Relaxed surfaces of CsSb4W20Ta14 (P4/mmm)

Miller indices refer to the conventional cell with roughly a = 4.6 Å, c = 35.8 Å. A slab's termination, or an adsorbate's site, needn't be the most stable one. Unless it was free, the lattice is the bulk crystal's, which may come from another functional.

A (111) slab (4 Cs, 16 Sb, 56 Ta and 80 W atoms), relaxed in r2SCAN with the first 62 atoms held:
156
Lattice="6.4679 0 0 3.2339 35.6371 0 0 0 30.1295" pbc="T T F"
W 1.617 15.622 12.581
W 4.851 15.622 12.581
Cs 3.234 35.05 12.728
W 4.851 18.841 12.874
W 8.085 18.841 12.874
W 3.234 4.357 13.178
W 6.468 4.352 13.178
W 4.851 22.069 13.169
W 8.085 22.069 13.169
W 3.234 7.508 13.465
W 6.468 7.51 13.466
Ta 4.851 25.219 13.456
Ta 8.085 25.219 13.456
Ta 4.851 28.422 13.748
Ta 8.085 28.422 13.748
W 3.234 10.744 13.76
W 6.468 10.745 13.76
Ta 3.234 13.891 14.047
Ta 6.468 13.891 14.047
Sb 4.851 31.687 14.045
Sb 8.085 31.687 14.045
Ta 3.234 17.085 14.338
Ta 6.468 17.085 14.338
Sb 1.617 2.483 14.631
Sb 4.851 2.483 14.631
Ta 3.234 20.279 14.629
Ta 6.468 20.279 14.629
Ta 1.617 5.747 14.929
Ta 4.851 5.747 14.929
W 3.234 23.425 14.916
W 6.468 23.425 14.916
Ta 1.617 8.951 15.221
Ta 4.851 8.951 15.221
W 3.234 26.661 15.211
W 6.468 26.66 15.211
W 1.617 12.101 15.508
W 4.851 12.101 15.508
W 3.234 29.812 15.498
W 6.468 29.817 15.498
W 1.617 15.329 15.802
W 4.851 15.329 15.802
Cs 6.468 34.757 15.948
W 4.851 18.547 16.095
W 8.085 18.547 16.095
W 3.234 4.059 16.398
W 6.468 4.064 16.399
W 4.851 21.775 16.389
W 8.085 21.775 16.389
W 3.234 7.216 16.686
W 6.468 7.215 16.686
Ta 4.851 24.925 16.676
Ta 8.085 24.925 16.676
W 3.234 10.452 16.981
W 6.468 10.451 16.981
Ta 4.851 28.129 16.968
Ta 8.085 28.129 16.968
Ta 3.234 13.597 17.268
Ta 6.468 13.597 17.268
Sb 4.851 31.393 17.266
Sb 8.085 31.393 17.266
Ta 3.234 16.791 17.559
Ta 6.468 16.791 17.559
Sb 1.612 4.078 7.52
Sb 4.856 4.078 7.52
Cs 3.234 0.669 8.418
Ta 1.621 6.675 8.64
Ta 4.847 6.675 8.64
Ta 1.523 9.901 8.85
Ta 4.945 9.901 8.85
W 1.887 12.725 9.19
W 4.581 12.725 9.19
W 5.146 15.994 9.442
W 7.79 15.994 9.442
W 3.234 4.84 9.728
W 6.468 4.831 9.729
W 1.912 19.063 9.721
W 4.556 19.063 9.721
W 5.129 22.324 10.063
W 7.807 22.324 10.063
W 3.234 7.987 10.242
W 6.468 7.979 10.236
Sb 4.852 31.39 10.2
Sb 8.084 31.39 10.2
Ta 4.774 25.271 10.294
Ta 8.162 25.271 10.294
W 3.234 11.082 10.619
W 6.468 11.127 10.586
Ta 4.854 28.586 10.694
Ta 8.082 28.586 10.694
Ta 6.468 14.197 10.848
Ta 3.234 14.255 10.84
Ta 3.234 17.347 11.15
Ta 6.468 17.418 11.158
Sb 1.619 3.003 11.253
Sb 4.849 3.003 11.253
Ta 6.468 20.521 11.412
Ta 3.234 20.578 11.421
Ta 1.62 6.091 11.685
Ta 4.848 6.091 11.685
W 3.234 23.682 11.704
W 6.468 23.704 11.751
W 6.468 26.87 11.948
Ta 1.609 9.267 12.019
Ta 4.858 9.267 12.019
W 3.234 26.879 11.95
W 3.234 30.106 12.159
W 6.468 30.106 12.154
W 1.631 12.424 12.322
W 4.837 12.424 12.322
Ta 3.234 19.959 17.832
Ta 6.468 19.965 17.832
Ta 1.612 5.561 18.114
Ta 4.856 5.561 18.114
W 3.234 23.132 18.11
W 6.468 23.09 18.092
Sb 1.596 2.574 18.317
Sb 4.872 2.574 18.317
Ta 1.638 8.645 18.427
Ta 4.83 8.645 18.427
W 3.234 26.292 18.395
W 6.468 26.301 18.38
W 1.601 11.8 18.716
W 4.867 11.8 18.716
W 3.234 29.516 18.805
W 6.468 29.52 18.798
W 1.611 15.015 19.085
W 4.857 15.015 19.085
W 4.844 18.245 19.379
W 8.092 18.245 19.379
W 4.833 21.464 19.578
W 8.102 21.464 19.578
W 3.234 4.417 19.824
W 6.468 4.551 19.886
W 3.234 6.844 19.932
Ta 4.874 24.593 19.866
Ta 8.062 24.593 19.866
Cs 3.234 33.925 19.883
W 6.468 7.057 19.951
W 6.468 9.872 20.031
W 3.234 10.345 20.039
Ta 4.848 27.671 20.116
Ta 8.087 27.671 20.116
Ta 3.234 13.16 20.351
Ta 6.468 13.322 20.353
Ta 3.234 16.482 20.623
Ta 6.468 16.519 20.625
Ta 3.234 19.698 20.924
Ta 6.468 19.832 20.952
Sb 4.838 30.539 20.965
Sb 8.098 30.539 20.965
W 6.468 22.643 21.148
W 3.234 23.095 21.224
W 3.234 25.862 21.655
W 6.468 26.04 21.677
W 6.468 28.427 22.041
W 3.234 28.315 22.062

A (111) slab (4 Cs, 16 Sb, 56 Ta and 80 W atoms), relaxed in r2SCAN with the first 57 atoms held:
156
Lattice="6.4679 0 0 3.2339 35.6371 0 0 0 28.9683" pbc="T T F"
Ta 3.234 13.891 12.289
Ta 6.468 13.891 12.289
Sb 4.851 31.687 12.287
Sb 8.085 31.687 12.287
Ta 3.234 17.085 12.58
Ta 6.468 17.085 12.58
Sb 1.617 2.483 12.873
Sb 4.851 2.483 12.873
Ta 3.234 20.279 12.871
Ta 6.468 20.279 12.871
Ta 1.617 5.747 13.171
Ta 4.851 5.747 13.171
W 3.234 23.425 13.158
W 6.468 23.425 13.158
Ta 1.617 8.951 13.463
Ta 4.851 8.951 13.463
W 3.234 26.661 13.453
W 6.468 26.66 13.453
W 1.617 12.101 13.75
W 4.851 12.101 13.75
W 3.234 29.812 13.74
W 6.468 29.817 13.74
W 1.617 15.329 14.044
W 4.851 15.329 14.044
Cs 6.468 34.757 14.19
W 4.851 18.547 14.337
W 8.085 18.547 14.337
W 3.234 4.059 14.641
W 6.468 4.064 14.641
W 4.851 21.775 14.631
W 8.085 21.775 14.631
W 3.234 7.216 14.928
W 6.468 7.215 14.928
Ta 4.851 24.925 14.918
Ta 8.085 24.925 14.918
W 3.234 10.452 15.223
W 6.468 10.451 15.223
Ta 4.851 28.129 15.21
Ta 8.085 28.129 15.21
Ta 3.234 13.597 15.51
Ta 6.468 13.597 15.51
Sb 4.851 31.393 15.508
Sb 8.085 31.393 15.508
Ta 3.234 16.791 15.801
Ta 6.468 16.791 15.801
Sb 1.617 2.19 16.094
Sb 4.851 2.19 16.094
Ta 3.234 19.985 16.092
Ta 6.468 19.986 16.092
Ta 1.617 5.454 16.391
Ta 4.851 5.454 16.391
W 3.234 23.131 16.378
W 6.468 23.132 16.378
Ta 1.617 8.658 16.683
Ta 4.851 8.658 16.683
W 3.234 26.367 16.673
W 6.468 26.368 16.673
W 3.234 5.428 8.1
W 6.468 5.542 8.078
W 4.851 22.535 8.395
W 8.085 22.535 8.395
Sb 4.853 31.32 8.407
Sb 8.083 31.32 8.407
W 3.234 7.815 8.464
W 6.468 7.996 8.484
Ta 4.853 25.242 8.538
Ta 8.083 25.242 8.538
W 6.468 10.771 8.911
Ta 4.853 28.536 8.935
Ta 8.083 28.536 8.935
W 3.234 11.204 8.986
Sb 1.6 3.315 9.189
Sb 4.868 3.315 9.189
Ta 3.234 14.054 9.201
Ta 6.468 14.175 9.225
Ta 3.234 17.406 9.524
Ta 6.468 17.419 9.53
Ta 3.234 20.639 9.605
Ta 6.468 20.638 9.611
Cs 3.234 34.821 9.81
Ta 1.613 6.194 10.023
Ta 4.855 6.194 10.023
W 3.234 23.709 10.058
W 6.468 23.708 10.06
W 3.234 26.871 10.206
W 6.468 26.87 10.207
Ta 1.64 9.273 10.272
Ta 4.828 9.273 10.272
W 3.234 30.095 10.391
W 6.468 30.098 10.389
W 1.603 12.399 10.55
W 4.865 12.399 10.55
W 1.614 15.629 10.766
W 4.854 15.629 10.766
W 4.848 18.872 11.036
W 8.088 18.872 11.036
W 3.234 4.351 11.343
W 6.468 4.351 11.336
W 4.851 22.048 11.448
W 8.085 22.048 11.448
W 6.468 7.578 11.744
Ta 4.851 25.246 11.742
Ta 8.085 25.246 11.742
W 3.234 7.567 11.758
W 6.468 10.737 12.03
W 3.234 10.777 12.046
Ta 4.851 28.432 11.99
Ta 8.084 28.432 11.99
W 1.63 11.82 16.945
W 4.838 11.82 16.945
W 3.234 29.579 17.046
W 6.468 29.58 17.045
W 1.594 15.018 17.25
W 4.874 15.018 17.25
W 4.839 18.276 17.585
W 8.096 18.276 17.585
Cs 3.234 34.403 17.596
W 4.851 21.442 17.873
W 8.085 21.442 17.873
W 3.234 3.767 17.987
W 6.468 3.772 17.982
Ta 4.864 24.632 18.145
Ta 8.072 24.632 18.145
W 3.234 7.003 18.188
W 6.468 6.996 18.188
W 3.234 10.179 18.38
W 6.468 10.201 18.424
Ta 4.852 27.77 18.369
Ta 8.084 27.77 18.369
Ta 6.468 13.284 18.706
Ta 3.234 13.355 18.714
Ta 6.468 16.528 18.932
Ta 3.234 16.452 18.96
Sb 4.849 30.698 19.168
Sb 8.087 30.698 19.168
W 3.234 22.911 19.331
Ta 1.62 5.287 19.449
Ta 4.848 5.287 19.449
Ta 3.234 19.611 19.373
Ta 6.468 19.586 19.436
W 6.468 22.673 19.363
Ta 1.538 8.608 19.834
Ta 4.93 8.608 19.834
Sb 1.61 2.481 19.941
Sb 4.858 2.481 19.941
W 3.234 26.098 19.882
W 6.468 26.142 19.907
W 1.895 11.563 20.068
W 4.573 11.563 20.068
W 3.234 28.524 20.288
W 6.468 28.558 20.283
W 5.158 14.807 20.405
W 7.778 14.807 20.405
W 1.759 17.732 20.636
W 4.709 17.732 20.636
Cs 6.468 34.703 20.997

A (114) slab (4 Cs, 16 Sb, 56 Ta and 80 W atoms), relaxed in r2SCAN with the first 58 atoms held:
156
Lattice="6.4679 0 0 0 37.7741 0 0 0 28.1751" pbc="T T F"
Ta 1.617 28.891 11.859
Ta 4.851 28.891 11.859
Sb 1.617 1.374 12.155
Sb 4.851 1.374 12.155
W 0 6.53 12.314
W 3.234 6.531 12.314
W 1.617 11.555 12.424
W 4.851 11.555 12.424
Ta 0 16.672 12.568
Ta 3.234 16.672 12.568
Cs 0 35.559 12.568
W 1.617 21.789 12.712
W 4.851 21.789 12.712
W 0 26.814 12.823
W 3.234 26.813 12.823
Sb 1.617 31.971 12.981
Sb 4.851 31.971 12.981
Ta 1.617 4.453 13.278
Ta 4.851 4.453 13.278
W 0 9.583 13.426
W 3.234 9.583 13.427
W 1.617 14.6 13.534
W 4.851 14.6 13.534
Ta 0 19.685 13.667
Ta 3.234 19.686 13.667
Ta 1.617 24.761 13.796
Ta 4.851 24.761 13.796
W 0 29.787 13.907
W 3.234 29.792 13.908
W 0 2.445 14.267
W 3.234 2.45 14.269
Ta 1.617 7.476 14.379
Ta 4.851 7.476 14.379
Ta 0 12.551 14.508
Ta 3.234 12.551 14.508
W 1.617 17.636 14.641
W 4.851 17.636 14.641
W 0 22.653 14.748
W 3.234 22.654 14.749
Ta 1.617 27.784 14.897
Ta 4.851 27.784 14.897
Sb 1.617 0.266 15.194
Sb 4.851 0.266 15.194
W 0 5.424 15.353
W 3.234 5.422 15.352
W 1.617 10.447 15.463
W 4.851 10.447 15.463
Ta 0 15.565 15.607
Ta 3.234 15.565 15.607
Cs 3.234 34.452 15.607
W 1.617 20.682 15.751
W 4.851 20.682 15.751
W 0 25.706 15.861
W 3.234 25.707 15.861
Sb 1.617 30.863 16.02
Sb 4.851 30.863 16.02
Ta 1.617 3.346 16.316
Ta 4.851 3.346 16.316
W 0 5.357 8.229
W 3.234 5.352 8.232
Ta 1.617 9.788 8.465
Ta 4.851 9.788 8.465
Ta 0 14.679 8.616
Ta 3.234 14.678 8.617
Sb 1.613 3.029 8.817
Sb 4.854 3.029 8.817
W 1.617 19.834 8.769
W 4.851 19.834 8.769
W 0 24.736 8.914
W 3.234 24.736 8.915
Ta 1.618 29.761 8.941
Ta 4.85 29.761 8.941
Cs 3.234 37.253 9.002
W 0 7.715 9.212
W 3.234 7.711 9.212
Sb 1.619 32.628 9.227
Sb 4.849 32.628 9.227
W 1.616 12.671 9.441
W 4.852 12.671 9.441
Ta 0 17.841 9.509
Ta 3.234 17.841 9.509
W 1.617 22.925 9.691
W 4.851 22.925 9.691
W 0 27.847 9.778
W 3.234 27.847 9.78
Ta 1.616 5.648 10.28
Ta 4.852 5.648 10.28
W 0 10.679 10.391
W 3.234 10.679 10.391
W 1.617 15.7 10.444
W 4.851 15.7 10.444
Ta 0 20.784 10.632
Ta 3.234 20.784 10.632
W 3.234 30.859 10.749
Ta 1.617 25.851 10.765
Ta 4.851 25.851 10.765
W 0 30.862 10.752
W 0 3.535 11.14
W 3.234 3.534 11.145
Ta 1.617 8.584 11.359
Ta 4.851 8.584 11.359
Ta 0 13.66 11.499
Ta 3.234 13.66 11.499
W 1.617 18.73 11.589
W 4.851 18.73 11.589
W 0 23.744 11.732
W 3.234 23.743 11.732
W 0 8.493 16.443
W 3.234 8.493 16.443
W 1.617 13.507 16.586
W 4.851 13.507 16.586
Ta 0 18.577 16.676
Ta 3.234 18.577 16.676
Ta 1.617 23.653 16.816
Ta 4.851 23.653 16.816
W 0 28.702 17.03
W 3.234 28.702 17.035
W 0 1.377 17.426
W 3.234 1.375 17.423
Ta 1.617 6.385 17.41
Ta 4.851 6.385 17.41
Ta 0 11.453 17.544
Ta 3.234 11.453 17.543
W 1.617 16.537 17.731
W 4.851 16.537 17.731
W 0 21.558 17.784
W 3.234 21.557 17.784
Ta 1.618 26.589 17.895
Ta 4.85 26.589 17.895
W 0 4.39 18.395
W 3.234 4.39 18.397
W 1.617 9.312 18.484
W 4.851 9.312 18.484
Ta 0 14.396 18.666
Ta 3.234 14.396 18.666
W 1.618 19.566 18.734
W 4.85 19.566 18.734
Sb 1.615 37.382 18.948
Sb 4.853 37.382 18.948
W 0 24.525 18.963
W 3.234 24.522 18.963
Ta 1.616 2.476 19.234
Ta 4.852 2.476 19.234
Cs 0 32.758 19.173
W 0 7.5 19.26
W 3.234 7.501 19.261
W 1.617 12.402 19.406
W 4.851 12.402 19.406
Sb 1.62 29.207 19.358
Sb 4.847 29.207 19.358
Ta 0 17.559 19.559
Ta 3.234 17.557 19.559
Ta 1.617 22.449 19.71
Ta 4.851 22.449 19.71
W 0 26.885 19.943
W 3.234 26.879 19.946
